Relaxed structures from a DFT study of these cases:
- Al on Ga's site near the interface of amorphous Al2O3 on amorphous InGa3Zn2O8
- Al on Ga's site with added H near the interface of amorphous Al2O3 on amorphous InGa3Zn2O8

They can include metastable forms and reference structures, such as a clean host or a free molecule. Learned potentials proposed many of the starting structures, and made any amorphous part.

A periodic cell (Al53Ga29HIn10O158Zn20, charge +1), relaxed in r2SCAN:
271
Lattice="11 0 0 0 11 0 0 0 25.3497" pbc="T T T"
Ga 8.36 3.889 0.227
O 7.859 9.378 0.246
O 0.282 9.908 0.296
In 2.512 3.901 0.429
Zn 7.526 0.321 0.694
Zn 3.601 0.683 0.675
O 5.62 7.204 0.781
Ga 5.542 5.231 0.947
Ga 9.584 9.093 0.93
Ga 3.429 7.337 1.006
O 5.789 3.183 1.207
O 8.943 5.448 1.173
O 3.684 5.466 1.169
In 10.971 6.189 1.242
O 1.509 7.722 1.204
O 8.97 2.813 1.627
O 2.987 2.295 1.682
Zn 10.915 2.884 1.683
O 3.287 10.12 1.742
O 0.376 1.005 1.755
Zn 1.445 9.681 1.906
O 6.265 0.343 2.184
O 8.989 10.549 2.163
O 0.774 4.471 2.335
O 9.86 7.796 2.332
Ga 6.028 2.087 2.618
O 6.008 5.485 2.792
Zn 8.306 6.413 2.767
O 3.917 7.825 2.788
Ga 10.321 0.381 3.131
O 7.255 7.99 3.131
Zn 8.636 3.708 3.252
Ga 5.615 7.267 3.284
Ga 2.8 2.006 3.458
Ga 3.85 9.881 3.458
In 7.292 10.006 3.458
O 0.378 9.825 3.614
O 4.633 2.539 3.862
Zn 4.735 4.576 3.863
O 0.934 6.725 3.897
O 7.266 2.441 3.954
Ga 10.689 8.073 3.972
Ga 1.25 4.822 4.084
O 2.85 0.347 4.156
O 10.025 1.787 4.318
O 8.719 5.244 4.312
Zn 2.778 7.145 4.315
O 5.42 9.802 4.41
O 1.744 2.953 4.589
O 3.1 5.219 4.688
O 8.542 10.659 5.024
O 5.186 7.215 5.148
O 2.956 8.911 5.056
Zn 1.592 10.333 5.146
Ga 8.323 1.526 5.211
Ga 5.481 2.491 5.549
O 5.894 4.289 5.591
O 10.009 7.995 5.651
Zn 10.712 2.909 5.847
O 0.514 4.705 5.835
Ga 4.642 8.832 5.934
O 6.671 1.252 6.193
In 7.808 4.988 6.209
Zn 4.784 5.84 6.379
O 8.777 2.881 6.496
In 2.433 3.862 6.533
Zn 10.726 6.322 6.604
O 4.054 2.443 6.742
In 9.117 9.558 6.733
O 0.556 10.255 6.723
O 4.57 10.434 6.969
Ga 6.339 10.844 7.316
O 7.074 9.182 7.368
O 0.941 2.483 7.463
O 9.159 5.758 7.514
O 1.336 7.032 7.478
O 6.286 5.976 7.649
Zn 1.381 0.607 7.789
O 3.638 5.089 7.757
O 4.223 8.055 7.796
Ga 0.835 8.711 7.812
O 8.881 0.266 8.104
Ga 4.418 1.877 8.442
In 8.037 2.209 8.462
O 10.099 8.827 8.496
Ga 3.761 9.787 8.538
O 6.085 1.066 8.749
Zn 2.849 6.67 8.74
O 3.104 0.684 8.829
In 6.146 7.751 8.777
Ga 5.405 4.793 8.929
O 2 9.457 8.988
O 7.095 3.96 9.067
Ga 0.366 2.756 9.238
Zn 8.759 5.1 9.267
O 9.641 3.224 9.549
O 0.271 0.869 9.713
O 4.475 3.247 9.659
O 1.605 3.978 9.846
Ga 9.595 10.95 9.826
O 5.222 9.677 9.885
O 4.851 6.274 9.981
O 7.724 7.402 10.029
Ga 9.467 7.919 9.95
Zn 1.964 0.024 10.387
O 9.997 6.233 10.407
Zn 6.319 0.404 10.63
O 8.209 1.036 10.574
O 2.064 6.927 10.623
H 4.616 9.492 10.653
Ga 3.068 3.347 10.839
O 9.78 9.486 11.014
In 0.7 5.407 11.211
O 3.077 9.778 11.385
O 2.438 1.728 11.491
In 9.149 2.63 11.697
Ga 4.467 6.348 11.803
Zn 7.834 6.354 11.771
Ga 2.187 8.271 11.913
O 3.564 4.659 12.049
O 5.287 1.046 12.11
O 0.002 3.535 12.081
O 8.185 4.493 12.132
O 6.07 7.004 12.428
Zn 3.649 0.199 12.62
O 10.264 1.055 12.797
Ga 1.034 1.56 12.764
Ga 9.829 9.117 12.876
O 3.483 7.449 12.982
O 8.45 7.883 13.016
O 0.621 8.344 12.995
O 0.66 5.666 13.304
Ga 6.179 1.914 13.434
O 1.922 0.053 13.486
O 8.024 2.134 13.608
Al 6.748 8.217 13.575
O 5.988 3.72 13.678
Zn 4.091 4.13 13.792
Al 7.838 4.121 13.83
O 6.571 9.951 13.78
Al 0.179 4.078 13.879
O 1.403 2.787 14.023
Al 0.719 7.085 14.29
O 9.735 10.038 14.462
Ga 9.453 0.948 14.582
O 9.54 4.028 14.586
O 7.518 5.634 14.785
Al 3.763 7.521 14.826
O 4.22 5.723 15.015
O 5.519 1.361 15.113
O 5.818 7.628 15.06
O 3.405 9.333 15.071
Al 2.02 10.485 15.132
O 2.112 6.841 15.282
O 10.355 7.3 15.346
Al 6.49 10.829 15.276
O 3.324 3.445 15.523
Al 5.897 5.806 15.619
Al 8.794 6.514 15.739
Al 1.524 2.521 15.807
O 0.855 4.314 15.822
O 8.07 0.392 15.888
O 10.575 1.92 15.863
Al 2.554 5.158 15.856
O 2.343 0.961 16.034
Al 9.985 9.012 15.978
O 0.721 9.664 16.043
O 8.297 8.236 16.095
Al 4.829 2.709 16.176
Al 9.848 3.574 16.376
O 5.863 4.138 16.474
O 5.777 9.82 16.51
Al 6.626 8.232 16.736
Al 4.11 9.387 16.722
O 9.044 5.195 16.929
O 8.157 2.881 16.951
O 4.107 7.667 16.987
O 6.737 6.391 17.173
Al 7.377 4.432 17.368
Al 8.041 1.217 17.465
O 2.653 5.318 17.601
O 4.395 1.963 17.669
O 2.97 10.214 17.656
O 1.636 2.592 17.753
Al 1.22 9.642 17.773
Al 2.771 1.044 17.915
Al 2.949 6.993 18.141
O 10.273 9.139 18.095
O 10.414 3.489 18.184
O 1.488 7.975 18.234
O 6.62 0.634 18.332
Al 1.292 4.352 18.36
O 9.451 0.829 18.468
Al 0.013 1.823 18.527
O 6.931 8.56 18.463
O 0.995 0.238 18.573
O 0.218 5.746 18.595
Al 7.34 6.858 18.93
Al 9.556 5.077 18.951
Al 10.845 7.455 18.954
O 7.602 4.798 19.085
O 9.088 6.887 19.072
Al 5.225 1.579 19.22
Al 9.543 10.265 19.343
Al 6.468 10.086 19.381
O 3.483 0.961 19.675
O 4.82 9.371 19.663
O 3.556 6.812 19.769
O 6.05 2.935 20.137
O 1.988 4.255 20.073
O 6.057 6.463 20.095
O 0.567 1.922 20.24
O 8.05 10.09 20.231
Al 1.084 0.173 20.472
Al 6.238 4.723 20.53
O 5.805 0.485 20.63
Al 5 7.849 20.643
O 2.199 9.759 20.594
O 9.873 4.721 20.676
O 0.271 7.523 20.678
Al 3.876 10.496 20.678
Al 3.034 5.515 20.824
O 10.535 10.345 20.766
Al 1.398 3.045 21.251
O 4.463 4.632 21.407
Al 6.658 1.84 21.487
Al 0.126 5.851 21.535
Al 1.818 8.166 21.535
O 6.336 8.589 21.642
O 1.883 6.263 21.925
O 3.68 8.192 21.893
Al 7.698 9.579 21.897
O 8.34 2.357 21.978
O 7.276 4.896 22.039
Al 8.962 4.224 22.148
O 1.099 0.425 22.271
O 2.778 2.464 22.26
O 0.496 3.99 22.398
O 4.007 10.937 22.49
Al 10.719 10.192 22.587
Al 4.216 3.414 22.672
O 9.191 9.069 22.723
O 9.868 6.048 22.775
O 7.197 0.106 22.864
O 5.708 2.476 22.853
Al 2.574 0.835 23.045
O 0.909 8.847 23.043
Al 8.532 1.366 23.464
Al 6.659 5.779 23.455
O 5.083 6.399 23.497
Al 4.289 7.92 23.495
Al 5.467 10.805 23.531
Al 9.324 7.487 23.555
O 10.036 0.487 23.883
O 9.324 3.78 23.949
Al 0.089 3.985 24.074
O 7.659 7.121 24.065
O 5.452 9.151 24.171
O 4.105 3.499 24.437
O 2.159 0.565 24.702
O 2.958 8.027 24.652
Al 5.761 2.605 24.769
O 6.696 4.584 24.834
Al 1.13 8.401 24.786
O 5.186 0.869 24.911
O 7.592 1.93 24.873
O 0.973 5.181 25.005
O 10.34 7.715 24.999
O 0.561 2.613 25.09
Al 6.646 8.2 25.086
Al 0.451 0.764 25.23

A periodic cell (Al53Ga29HIn10O158Zn20, charge +1), relaxed in r2SCAN:
271
Lattice="11 0 0 0 11 0 0 0 25.3497" pbc="T T T"
Ga 8.359 3.895 0.233
O 7.857 9.374 0.235
O 0.277 9.905 0.288
In 2.512 3.902 0.433
Zn 7.539 0.324 0.708
Zn 3.6 0.676 0.677
O 5.614 7.195 0.76
Ga 9.579 9.089 0.928
Ga 5.539 5.232 0.964
Ga 3.43 7.337 1.009
O 5.783 3.187 1.213
O 3.681 5.466 1.172
O 8.939 5.454 1.172
In 10.97 6.188 1.241
O 1.507 7.724 1.204
O 8.97 2.814 1.623
O 2.982 2.288 1.678
Zn 10.916 2.873 1.688
O 3.285 10.109 1.737
O 0.359 0.991 1.764
Zn 1.436 9.699 1.902
O 8.974 10.549 2.145
O 6.26 0.345 2.188
O 0.771 4.467 2.33
O 9.857 7.793 2.331
Ga 6.024 2.09 2.623
O 6 5.494 2.81
Zn 8.298 6.399 2.775
O 3.921 7.82 2.791
Ga 10.284 0.381 3.147
O 7.254 7.984 3.145
Zn 8.668 3.679 3.274
Ga 5.612 7.272 3.328
Ga 2.801 2.002 3.455
Ga 3.846 9.863 3.455
In 7.277 10.004 3.467
O 0.367 9.831 3.605
O 4.628 2.536 3.868
Zn 4.749 4.567 3.895
O 0.94 6.718 3.893
O 7.258 2.449 3.959
Ga 10.7 8.071 3.961
O 2.859 0.341 4.149
Ga 1.247 4.814 4.08
O 9.995 1.84 4.289
O 8.719 5.231 4.322
Zn 2.789 7.131 4.322
O 5.408 9.774 4.414
O 1.733 2.942 4.581
O 3.093 5.202 4.694
O 8.623 10.675 4.95
O 2.939 8.903 5.057
Zn 1.589 10.331 5.124
Ga 8.3 1.521 5.218
O 5.147 7.208 5.171
Ga 5.473 2.447 5.56
O 5.889 4.255 5.629
O 10.043 8.006 5.651
Zn 10.707 2.896 5.837
O 0.506 4.697 5.832
Ga 4.612 8.841 5.97
O 6.645 1.163 6.146
In 7.809 4.96 6.218
Zn 4.806 5.83 6.412
O 8.755 2.862 6.515
In 2.435 3.857 6.52
Zn 10.707 6.314 6.583
O 4.03 2.417 6.74
In 9.114 9.57 6.691
O 0.565 10.297 6.711
O 4.543 10.405 7.033
O 7.085 9.144 7.212
O 0.947 2.455 7.43
Ga 6.322 10.803 7.379
O 9.151 5.761 7.52
O 1.277 7.041 7.5
Zn 1.531 0.605 7.719
O 6.301 5.969 7.679
O 3.633 5.075 7.766
O 4.218 8.005 7.804
Ga 0.838 8.751 7.779
O 8.805 0.238 8.082
Ga 4.424 1.88 8.446
In 8.011 2.2 8.489
O 10.1 8.878 8.499
Zn 2.853 6.705 8.607
O 6.097 1.122 8.727
In 6.211 7.797 8.726
Ga 3.866 9.734 8.71
O 3.123 0.691 8.881
Ga 5.437 4.793 8.977
O 2.038 9.431 8.951
O 7.111 3.965 9.12
Ga 0.337 2.711 9.188
Zn 8.768 5.101 9.274
O 9.633 3.216 9.549
O 0.224 0.851 9.684
O 4.461 3.255 9.668
O 5.481 9.622 9.699
O 1.568 3.933 9.823
Ga 9.567 10.918 9.784
Ga 9.499 7.919 9.935
O 4.945 6.248 10.051
O 7.761 7.371 10.056
Zn 1.87 10.993 10.335
O 10.068 6.246 10.394
Zn 6.287 0.21 10.579
O 8.194 0.997 10.569
O 2.24 6.856 10.716
Ga 3.022 3.262 10.801
O 9.797 9.477 11.017
In 0.709 5.341 11.217
O 3.001 9.799 11.318
O 2.398 1.678 11.487
H 6.066 7.848 11.49
Ga 3.967 6.314 11.586
In 9.136 2.589 11.683
Zn 7.94 6.37 11.816
Ga 2.164 8.355 11.962
O 5.303 1.008 12.065
O 10.971 3.511 12.096
O 8.2 4.511 12.136
O 3.388 4.581 12.055
O 6.059 7.342 12.316
Zn 3.646 0.183 12.523
O 10.257 1.014 12.812
Ga 1.03 1.509 12.783
Ga 9.853 9.161 12.879
O 3.46 7.449 12.985
O 0.608 8.33 13.006
O 8.49 7.894 13.052
O 0.646 5.651 13.3
Ga 6.177 1.875 13.392
O 1.941 0.015 13.487
O 8.022 2.134 13.6
O 5.986 3.695 13.627
Al 6.836 8.332 13.655
Zn 4.117 4.138 13.76
Al 7.835 4.098 13.82
O 6.658 10.046 13.821
Al 0.169 4.056 13.881
O 1.383 2.756 14.025
Al 0.716 7.063 14.298
O 9.744 10.035 14.488
Ga 9.457 0.944 14.601
O 9.531 4.019 14.596
O 7.51 5.641 14.744
Al 3.774 7.515 14.815
O 4.239 5.724 14.991
O 5.837 7.636 15.023
O 5.533 1.386 15.111
O 3.424 9.318 15.072
Al 2.047 10.479 15.138
O 2.123 6.829 15.273
Al 6.508 10.882 15.329
O 10.364 7.288 15.365
O 3.328 3.45 15.504
Al 5.906 5.811 15.612
Al 8.793 6.506 15.723
Al 1.526 2.517 15.806
O 0.859 4.311 15.811
Al 2.56 5.147 15.846
O 8.095 0.408 15.924
O 10.577 1.918 15.88
O 2.355 0.962 16.033
Al 10.002 9.005 15.995
O 0.743 9.654 16.041
O 8.292 8.235 16.065
Al 4.831 2.719 16.166
Al 9.845 3.571 16.383
O 5.875 4.145 16.454
O 5.787 9.816 16.51
Al 6.637 8.233 16.744
Al 4.123 9.376 16.724
O 9.036 5.194 16.918
O 8.159 2.884 16.973
O 4.128 7.653 16.98
O 6.742 6.397 17.16
Al 7.377 4.433 17.371
Al 8.054 1.226 17.498
O 2.661 5.313 17.591
O 2.983 10.213 17.646
O 4.406 1.973 17.664
O 1.644 2.594 17.75
Al 1.237 9.642 17.771
Al 2.783 1.046 17.911
Al 2.959 6.986 18.135
O 10.275 9.138 18.079
O 10.42 3.491 18.184
O 1.5 7.973 18.228
O 6.623 0.627 18.334
Al 1.299 4.352 18.358
O 9.464 0.833 18.487
Al 0.025 1.823 18.526
O 6.945 8.557 18.466
O 1.005 0.236 18.569
O 0.223 5.746 18.579
Al 7.347 6.853 18.937
Al 10.856 7.451 18.948
Al 9.564 5.078 18.951
O 7.604 4.809 19.084
O 9.097 6.888 19.065
Al 5.231 1.579 19.218
Al 9.552 10.261 19.343
Al 6.472 10.079 19.395
O 3.493 0.96 19.666
O 4.819 9.368 19.651
O 3.558 6.807 19.765
O 6.062 2.931 20.134
O 1.986 4.258 20.073
O 6.057 6.461 20.093
O 0.577 1.92 20.237
O 8.06 10.097 20.231
Al 1.09 0.171 20.472
Al 6.236 4.72 20.537
O 5.805 0.481 20.629
Al 5 7.849 20.64
O 2.205 9.759 20.588
O 9.879 4.721 20.673
O 0.281 7.517 20.67
Al 3.883 10.496 20.677
Al 3.037 5.514 20.825
O 10.547 10.333 20.763
Al 1.399 3.045 21.253
O 4.464 4.622 21.399
Al 6.663 1.834 21.492
Al 0.131 5.849 21.538
Al 1.822 8.168 21.535
O 6.343 8.604 21.615
O 1.888 6.263 21.927
O 3.683 8.196 21.888
Al 7.705 9.586 21.898
O 8.344 2.358 21.978
O 7.278 4.895 22.038
Al 8.966 4.227 22.149
O 1.102 0.424 22.269
O 2.777 2.463 22.26
O 0.493 3.989 22.4
O 4.008 10.939 22.488
Al 10.722 10.192 22.589
Al 4.217 3.412 22.674
O 9.194 9.069 22.721
O 9.865 6.048 22.769
O 7.196 0.112 22.858
O 5.71 2.476 22.852
Al 2.574 0.834 23.049
O 0.912 8.844 23.04
Al 8.534 1.371 23.469
Al 6.657 5.773 23.457
O 5.082 6.395 23.464
Al 4.286 7.914 23.494
Al 5.466 10.806 23.533
Al 9.322 7.485 23.554
O 10.036 0.487 23.879
O 9.323 3.78 23.951
Al 0.089 3.977 24.078
O 7.656 7.119 24.056
O 5.454 9.147 24.158
O 4.103 3.498 24.436
O 2.957 8.021 24.649
O 2.156 0.559 24.703
Al 5.76 2.606 24.774
O 6.692 4.583 24.838
Al 1.13 8.398 24.787
O 5.18 0.871 24.909
O 7.588 1.927 24.875
O 0.971 5.177 25.004
O 10.34 7.71 24.996
O 0.559 2.606 25.093
Al 6.645 8.197 25.08
Al 0.447 0.759 25.235

A periodic cell (Al53Ga29HIn10O158Zn20, charge +1), relaxed in r2SCAN:
271
Lattice="11 0 0 0 11 0 0 0 25.3497" pbc="T T T"
Ga 8.362 3.906 0.231
O 7.873 9.386 0.22
O 0.282 9.911 0.282
In 2.508 3.907 0.439
Zn 7.577 0.341 0.709
Zn 3.607 0.678 0.674
O 5.612 7.196 0.729
Ga 9.586 9.091 0.929
Ga 5.538 5.233 0.955
Ga 3.429 7.342 0.999
O 5.791 3.19 1.208
O 3.682 5.472 1.159
O 8.947 5.464 1.155
In 10.977 6.193 1.239
O 1.51 7.729 1.191
O 8.961 2.82 1.621
O 2.989 2.289 1.668
Zn 10.906 2.874 1.692
O 3.284 10.111 1.724
O 0.359 0.995 1.765
Zn 1.436 9.7 1.904
O 8.981 10.556 2.137
O 6.265 0.34 2.158
O 0.785 4.463 2.306
O 9.86 7.793 2.326
Ga 6.02 2.078 2.611
O 6.007 5.497 2.791
Zn 8.3 6.391 2.771
O 3.926 7.825 2.768
O 7.256 7.991 3.098
Ga 10.289 0.377 3.154
Zn 8.653 3.656 3.29
Ga 5.618 7.277 3.3
Ga 2.802 1.995 3.443
Ga 3.841 9.863 3.445
In 7.278 10.007 3.453
O 0.365 9.824 3.603
O 4.629 2.521 3.856
Zn 4.764 4.554 3.879
O 0.948 6.718 3.862
O 7.25 2.414 3.957
Ga 10.701 8.062 3.962
O 2.838 0.334 4.133
Ga 1.256 4.816 4.058
O 9.985 1.84 4.285
O 8.705 5.223 4.315
Zn 2.799 7.13 4.303
O 5.411 9.788 4.391
O 1.729 2.941 4.556
O 3.1 5.2 4.651
O 8.628 10.658 4.942
O 2.948 8.903 5.032
O 5.157 7.221 5.132
Zn 1.589 10.317 5.132
Ga 8.297 1.501 5.229
Ga 5.482 2.428 5.55
O 5.892 4.24 5.607
O 10.037 7.977 5.648
Zn 10.68 2.915 5.83
O 0.508 4.697 5.805
Ga 4.629 8.853 5.953
O 6.654 1.155 6.17
In 7.797 4.977 6.221
Zn 4.802 5.843 6.356
O 8.748 2.858 6.51
In 2.429 3.827 6.482
Zn 10.719 6.293 6.606
O 4.025 2.396 6.71
In 9.084 9.534 6.685
O 0.538 10.262 6.701
O 4.537 10.44 6.994
O 7.057 9.123 7.213
O 0.919 2.449 7.409
Ga 6.316 10.791 7.416
O 9.161 5.73 7.525
O 1.294 7.015 7.519
O 6.296 5.993 7.628
Zn 1.474 0.592 7.709
O 3.639 5.046 7.684
O 4.203 8.032 7.737
Ga 0.817 8.717 7.784
O 8.756 0.22 8.077
Ga 4.396 1.873 8.424
In 7.979 2.206 8.475
O 10.067 8.841 8.489
Zn 2.902 6.681 8.614
Ga 3.831 9.753 8.646
O 6.075 1.14 8.736
In 6.151 7.79 8.763
O 3.082 0.697 8.855
Ga 5.385 4.79 8.881
O 2.015 9.435 8.932
O 7.067 3.979 9.082
Ga 0.301 2.717 9.163
Zn 8.732 5.106 9.288
O 9.595 3.202 9.549
O 4.425 3.259 9.636
O 5.446 9.664 9.631
O 0.186 0.848 9.661
O 1.53 3.932 9.802
Ga 9.532 10.908 9.768
O 4.744 6.274 9.851
Ga 9.454 7.872 9.923
O 7.72 7.291 10.055
Zn 1.832 10.993 10.312
O 10.069 6.223 10.374
Zn 6.258 0.207 10.575
O 8.174 0.979 10.581
O 2.198 6.843 10.739
Ga 2.989 3.27 10.771
O 9.766 9.451 10.988
In 0.708 5.348 11.226
O 2.929 9.809 11.318
O 2.384 1.682 11.469
Ga 4.057 6.276 11.567
In 9.13 2.572 11.678
Zn 7.729 6.33 11.815
Ga 2.138 8.325 11.931
O 3.326 4.576 12.042
O 5.31 0.963 12.108
O 10.979 3.498 12.098
O 8.216 4.463 12.154
O 5.808 6.306 12.345
Zn 3.617 0.187 12.486
O 10.263 1.004 12.821
Ga 1.024 1.548 12.77
Ga 9.843 9.149 12.828
O 3.494 7.507 12.928
O 8.38 7.93 13.016
O 0.579 8.337 13.031
H 5.734 6.776 13.183
O 0.567 5.674 13.336
O 1.936 0.056 13.492
Ga 6.197 1.774 13.46
O 8.037 2.084 13.657
O 5.998 3.607 13.707
Zn 4.166 4.157 13.701
Al 7.827 4.061 13.829
Al 0.139 4.058 13.871
O 1.36 2.777 14.043
O 6.739 10.207 13.996
Al 7.252 8.583 14.21
Al 0.655 7.081 14.339
O 9.661 10.006 14.461
Ga 9.445 0.953 14.605
O 9.522 3.998 14.62
Al 3.757 7.543 14.701
O 7.506 5.614 14.761
O 5.807 7.653 14.933
O 4.227 5.755 14.979
O 3.385 9.308 15.096
Al 2.038 10.517 15.126
O 5.539 1.419 15.215
O 2.118 6.862 15.256
O 10.289 7.335 15.433
O 3.324 3.481 15.494
Al 6.525 10.983 15.527
Al 5.897 5.793 15.59
Al 1.531 2.537 15.812
Al 2.564 5.169 15.828
Al 8.727 6.496 15.778
O 10.583 1.913 15.904
O 0.861 4.328 15.858
O 8.094 8.286 15.883
O 8.17 0.388 16.042
O 2.37 0.983 16.044
Al 9.99 9.074 16.006
O 0.719 9.71 16.023
Al 4.809 2.765 16.189
Al 9.855 3.568 16.393
O 5.851 4.182 16.499
O 5.745 9.828 16.564
Al 4.082 9.402 16.724
Al 6.421 8.184 16.838
O 9.04 5.19 16.94
O 8.15 2.897 16.994
O 6.788 6.406 17.129
O 4.286 7.702 17.089
Al 7.371 4.436 17.39
Al 8.082 1.262 17.574
O 2.697 5.355 17.576
O 4.395 2.014 17.692
O 2.965 10.235 17.661
O 1.654 2.61 17.764
Al 1.229 9.673 17.754
Al 2.786 1.072 17.924
O 10.242 9.16 18.028
Al 3.004 7.016 18.145
O 10.42 3.499 18.193
O 1.518 7.997 18.181
O 6.618 0.637 18.329
Al 1.329 4.376 18.332
Al 0.037 1.847 18.547
O 0.242 5.757 18.547
O 6.96 8.549 18.481
O 0.991 0.248 18.573
O 9.475 0.874 18.561
Al 9.588 5.083 18.938
Al 10.886 7.451 18.924
Al 7.376 6.853 18.97
O 9.124 6.905 19.036
O 7.609 4.843 19.092
Al 5.229 1.593 19.231
Al 6.475 10.086 19.413
Al 9.563 10.275 19.351
O 3.493 0.964 19.677
O 4.822 9.378 19.652
O 3.555 6.83 19.783
O 6.08 2.942 20.13
O 1.99 4.281 20.063
O 6.053 6.47 20.09
O 8.071 10.109 20.228
O 0.595 1.929 20.251
Al 1.098 0.177 20.478
Al 6.231 4.729 20.547
O 5.817 0.493 20.627
O 0.307 7.52 20.643
O 2.208 9.762 20.578
O 9.89 4.743 20.662
Al 5.008 7.863 20.65
Al 3.88 10.495 20.683
Al 3.04 5.527 20.832
O 10.562 10.324 20.763
Al 1.411 3.067 21.252
O 4.465 4.623 21.39
Al 6.676 1.843 21.497
Al 0.142 5.861 21.539
Al 1.833 8.179 21.535
O 6.362 8.622 21.593
O 1.896 6.278 21.936
O 3.693 8.227 21.891
Al 7.717 9.604 21.901
O 8.357 2.374 21.97
O 7.286 4.909 22.033
Al 8.977 4.247 22.144
O 1.113 0.423 22.27
O 2.781 2.478 22.261
O 0.496 4.008 22.394
O 4.014 10.954 22.483
Al 10.731 10.198 22.595
Al 4.221 3.424 22.679
O 9.201 9.079 22.719
O 7.203 0.133 22.848
O 5.717 2.493 22.846
O 9.864 6.066 22.753
O 0.915 8.846 23.034
Al 2.58 0.848 23.051
O 5.086 6.404 23.42
Al 8.549 1.393 23.466
Al 6.662 5.783 23.455
Al 4.295 7.924 23.495
Al 5.472 10.82 23.53
Al 9.325 7.496 23.555
O 10.043 0.497 23.873
O 9.327 3.791 23.944
O 7.658 7.13 24.049
Al 0.094 3.982 24.077
O 5.468 9.157 24.145
O 4.107 3.511 24.436
O 2.962 8.029 24.64
O 2.159 0.569 24.701
Al 5.764 2.616 24.772
O 6.694 4.59 24.829
Al 1.134 8.403 24.784
O 5.176 0.886 24.896
O 7.594 1.937 24.868
O 0.976 5.186 24.993
O 10.346 7.716 24.99
O 0.557 2.611 25.091
Al 6.656 8.211 25.079
Al 0.453 0.765 25.24
